Relaxed surfaces of GdBrCl (R3m)

Miller indices refer to the conventional cell with roughly a = 3.8 Å, c = 20.1 Å. A slab's termination, or an adsorbate's site, needn't be the most stable one. Unless it was free, the lattice is the bulk crystal's, which may come from another functional.

A (11-20) slab (8 Br, 8 Cl and 8 Gd atoms, net moment 60 μB), relaxed in r2SCAN+rVV10:
24
Lattice="6.5725 0 0 2.1908 6.6973 0 0 0 28.6612" pbc="T T F"
Br 4.281 1.78 7.458
Cl 6.505 4.879 7.766
Gd 8.467 6.601 7.889
Br 1.159 1.866 9.39
Cl 3.372 4.998 9.502
Gd 3.424 0.001 9.652
Gd 0.054 0.048 11.444
Br 4.44 1.967 11.488
Cl 6.634 5.03 11.572
Br 1.14 1.991 13.34
Gd 3.331 0.082 13.412
Cl 3.338 5.046 13.369
Gd 0.044 0.082 15.249
Br 4.427 1.991 15.321
Cl 6.624 5.046 15.292
Cl 3.348 5.03 17.09
Gd 3.34 0.048 17.217
Br 1.153 1.967 17.173
Gd 0.138 0.001 19.009
Cl 6.658 4.998 19.159
Br 4.445 1.866 19.271
Gd 5.181 6.601 20.772
Cl 3.219 4.879 20.895
Br 0.995 1.78 21.203
